Relaxed structures from a DFT study of In at the coincidence interface of Cu(111) with N-terminated TiN(111)

They can include metastable forms and reference structures, such as a clean host or a free molecule. Learned potentials proposed many of the starting structures, and made any amorphous part.

A slab (Cu83InN36Ti27), relaxed in r2SCAN with the first 30 atoms held:
147
Lattice="7.5849 4.3791 0 -7.5849 4.3791 0 0 0 34.14" pbc="T T F"
Ti -0.851 1.46 12.562
Ti -3.37 2.925 12.562
Ti 1.687 2.925 12.562
Ti -5.908 4.39 12.562
Ti -0.851 4.39 12.562
Ti 4.206 4.39 12.562
Ti -3.38 5.839 12.562
Ti 1.677 5.839 12.562
Ti -0.842 7.304 12.562
N -5.062 2.925 13.506
N -0.005 2.925 13.506
N 5.052 2.925 13.506
N -0.005 0.006 13.638
N -2.534 1.465 13.649
N 2.523 1.465 13.649
N -2.534 4.385 13.638
N 2.523 4.385 13.638
N -0.005 5.844 13.649
Cu -1.256 0.756 15.253
Cu -2.558 2.927 15.253
Cu 2.499 2.927 15.253
Cu -6.316 5.093 15.253
Cu -3.784 5.134 15.253
Cu -1.259 5.093 15.253
Cu 1.273 5.135 15.253
Cu 3.798 5.093 15.253
Cu -0.029 7.306 15.253
Cu -5.062 2.925 15.401
Cu -0.005 2.925 15.401
Cu 5.052 2.925 15.401
N -0.005 0.006 6.5
N -2.534 1.465 6.5
N 2.523 1.466 6.5
N -5.062 2.925 6.5
N -0.005 2.925 6.501
N 5.051 2.925 6.5
N -2.534 4.385 6.5
N 2.523 4.385 6.5
N -0.005 5.845 6.5
Ti 0.837 1.466 7.308
Ti -1.691 2.925 7.308
Ti 3.366 2.925 7.308
Ti -4.219 4.385 7.308
Ti 0.838 4.385 7.308
Ti 5.894 4.385 7.308
Ti -1.691 5.845 7.308
Ti 3.366 5.845 7.308
Ti 0.837 7.304 7.308
N -0.848 1.464 8.845
N -3.375 2.925 8.845
N 1.681 2.925 8.845
N -5.905 4.385 8.845
N -0.848 4.385 8.845
N 4.208 4.385 8.845
N -3.376 5.844 8.845
N 1.68 5.844 8.845
N -0.847 7.304 8.845
Ti -0.004 0.004 9.991
Ti -2.533 1.464 9.992
Ti 2.524 1.464 9.991
Ti -5.061 2.924 9.992
Ti -0.005 2.924 9.992
Ti 5.052 2.924 9.992
Ti -2.533 4.384 9.991
Ti 2.524 4.384 9.991
Ti -0.004 5.843 9.991
N 0.838 1.465 11.236
N -1.69 2.924 11.236
N 3.366 2.924 11.236
N -4.219 4.384 11.236
N 0.838 4.384 11.236
N 5.894 4.384 11.236
N -1.69 5.844 11.236
N 3.367 5.844 11.236
N 0.838 7.303 11.236
Cu -0.003 0.007 17.307
Cu -2.533 4.386 17.307
Cu 2.525 4.385 17.307
Cu -1.281 2.198 17.355
Cu 1.266 2.186 17.352
Cu 3.777 2.197 17.352
Cu -5.053 4.396 17.352
Cu 0.002 4.397 17.355
Cu 5.061 4.397 17.354
Cu -1.261 6.565 17.355
Cu 1.248 6.575 17.355
Cu 3.794 6.563 17.355
Cu -2.531 1.467 19.428
Cu -0.004 1.464 19.406
Cu 2.526 1.468 19.415
Cu -6.325 3.659 19.405
Cu -3.791 3.657 19.405
Cu -1.274 3.663 19.409
Cu 1.265 3.658 19.405
Cu 3.789 3.66 19.405
Cu 6.328 3.661 19.409
Cu -2.531 5.844 19.406
Cu -0.003 5.847 19.428
Cu 2.524 5.837 19.409
Cu -1.257 0.745 21.488
Cu 1.264 0.739 21.472
Cu -2.535 2.932 21.487
Cu -0.012 2.937 21.463
Cu 2.529 2.931 21.471
Cu 5.071 2.937 21.464
Cu -3.79 5.118 21.471
Cu -1.27 5.123 21.488
Cu 1.264 5.111 21.487
Cu 3.794 5.111 21.488
Cu 0.008 7.311 21.488
Cu 2.53 7.293 21.463
Cu 1.224 2.219 23.505
Cu 3.827 2.219 23.503
Cu -5.059 4.344 23.505
Cu 0.001 0.01 23.561
Cu -1.28 2.206 23.555
Cu -2.536 4.389 23.561
Cu -0.017 4.394 23.555
Cu 2.525 4.381 23.561
Cu 5.068 4.394 23.554
Cu -1.254 6.586 23.554
Cu 1.263 6.561 23.554
Cu 3.788 6.56 23.554
Cu -2.527 1.471 25.635
Cu -0.069 1.467 25.641
Cu -3.752 3.6 25.64
Cu -1.258 3.658 25.636
Cu 1.234 3.723 25.64
Cu 3.827 3.723 25.641
Cu 6.319 3.657 25.636
Cu -2.455 5.845 25.641
Cu 0.002 5.849 25.635
Cu 2.53 5.854 25.636
Cu 1.228 7.978 25.641
In 2.53 1.469 25.685
Cu -5.054 2.944 27.698
Cu -2.508 2.922 27.7
Cu 0.014 2.923 27.698
Cu 5.046 2.923 27.697
Cu -1.246 5.108 27.7
Cu 1.268 5.14 27.7
Cu 3.792 5.139 27.7
Cu 6.306 5.107 27.699
Cu -0.017 7.302 27.699
Cu 1.22 0.714 27.828
Cu 2.53 2.984 27.827
Cu -3.744 5.093 27.828

A slab (Cu83InN36Ti27), relaxed in r2SCAN with the first 30 atoms held:
147
Lattice="7.5849 4.3791 0 -7.5849 4.3791 0 0 0 34.14" pbc="T T F"
Ti -0.851 1.46 12.562
Ti -3.37 2.925 12.562
Ti 1.687 2.925 12.562
Ti -5.908 4.39 12.562
Ti -0.851 4.39 12.562
Ti 4.206 4.39 12.562
Ti -3.38 5.839 12.562
Ti 1.677 5.839 12.562
Ti -0.842 7.304 12.562
N -5.062 2.925 13.506
N -0.005 2.925 13.506
N 5.052 2.925 13.506
N -0.005 0.006 13.638
N -2.534 1.465 13.649
N 2.523 1.465 13.649
N -2.534 4.385 13.638
N 2.523 4.385 13.638
N -0.005 5.844 13.649
Cu -1.256 0.756 15.253
Cu -2.558 2.927 15.253
Cu 2.499 2.927 15.253
Cu -6.316 5.093 15.253
Cu -3.784 5.134 15.253
Cu -1.259 5.093 15.253
Cu 1.273 5.135 15.253
Cu 3.798 5.093 15.253
Cu -0.029 7.306 15.253
Cu -5.062 2.925 15.401
Cu -0.005 2.925 15.401
Cu 5.052 2.925 15.401
N -0.005 0.006 6.5
N -2.534 1.466 6.5
N 2.523 1.466 6.501
N -5.062 2.925 6.5
N -0.005 2.925 6.501
N 5.051 2.925 6.501
N -2.534 4.385 6.501
N 2.523 4.385 6.501
N -0.005 5.845 6.5
Ti 0.837 1.466 7.308
Ti -1.691 2.925 7.308
Ti 3.366 2.925 7.308
Ti -4.219 4.385 7.308
Ti 0.837 4.385 7.308
Ti 5.894 4.385 7.308
Ti -1.691 5.845 7.308
Ti 3.366 5.845 7.308
Ti 0.838 7.304 7.308
N -0.848 1.464 8.845
N -3.375 2.925 8.845
N 1.681 2.925 8.845
N -5.905 4.385 8.845
N -0.848 4.385 8.845
N 4.208 4.385 8.845
N -3.376 5.844 8.845
N 1.68 5.844 8.845
N -0.847 7.304 8.845
Ti -0.004 0.004 9.991
Ti -2.533 1.464 9.992
Ti 2.524 1.464 9.991
Ti -5.061 2.924 9.993
Ti -0.005 2.924 9.992
Ti 5.052 2.924 9.993
Ti -2.533 4.384 9.991
Ti 2.524 4.384 9.991
Ti -0.005 5.843 9.991
N 0.838 1.465 11.236
N -1.69 2.924 11.236
N 3.366 2.924 11.236
N -4.219 4.384 11.236
N 0.838 4.384 11.236
N 5.894 4.384 11.236
N -1.69 5.844 11.236
N 3.366 5.844 11.236
N 0.838 7.303 11.236
Cu -0.004 0.005 17.308
Cu -2.533 4.384 17.307
Cu 2.524 4.385 17.309
Cu -1.281 2.196 17.354
Cu 1.265 2.184 17.355
Cu 3.776 2.196 17.355
Cu -5.054 4.395 17.354
Cu 0.002 4.396 17.354
Cu 5.06 4.396 17.355
Cu -1.263 6.564 17.353
Cu 1.247 6.575 17.352
Cu 3.794 6.563 17.353
Cu -2.534 1.466 19.423
Cu -0.007 1.46 19.408
Cu 2.523 1.464 19.423
Cu -6.329 3.656 19.408
Cu -3.792 3.655 19.408
Cu -1.273 3.657 19.408
Cu 1.264 3.656 19.408
Cu 3.785 3.657 19.408
Cu 6.321 3.655 19.408
Cu -2.534 5.839 19.408
Cu -0.005 5.845 19.423
Cu 2.522 5.84 19.408
Cu -1.267 0.735 21.479
Cu 1.259 0.735 21.48
Cu -5.059 2.926 21.472
Cu -2.531 2.925 21.482
Cu -0.003 2.925 21.471
Cu 2.525 2.926 21.48
Cu 5.054 2.925 21.471
Cu -3.794 5.114 21.48
Cu -1.268 5.114 21.481
Cu 1.262 5.115 21.48
Cu 3.788 5.114 21.48
Cu -0.003 7.306 21.482
Cu -0.006 0.004 23.546
Cu -3.8 2.194 23.545
Cu -1.269 2.194 23.545
Cu 1.259 2.195 23.543
Cu 3.787 2.194 23.543
Cu -5.063 4.383 23.542
Cu -2.534 4.383 23.545
Cu -0.006 4.382 23.542
Cu 2.522 4.383 23.545
Cu 5.051 4.383 23.543
Cu -1.271 6.572 23.545
Cu 1.259 6.573 23.544
Cu -2.53 1.463 25.6
Cu 0.006 1.47 25.603
Cu 2.527 1.475 25.611
Cu -6.32 3.657 25.601
Cu -3.796 3.657 25.602
Cu -1.263 3.656 25.602
Cu 1.271 3.651 25.613
Cu 3.783 3.651 25.612
Cu 6.317 3.656 25.601
Cu -2.538 5.849 25.605
Cu -0.001 5.843 25.602
Cu 2.527 5.836 25.605
Cu -1.268 0.735 27.639
Cu -5.059 2.925 27.641
Cu -2.531 2.925 27.639
Cu -1.266 5.114 27.64
Cu -0.002 7.303 27.64
Cu -0.044 2.924 27.655
Cu -6.344 5.079 27.655
Cu -3.775 5.079 27.656
Cu 1.241 5.149 27.656
Cu 3.81 5.15 27.655
Cu -2.49 7.303 27.655
In 2.525 2.924 28.319
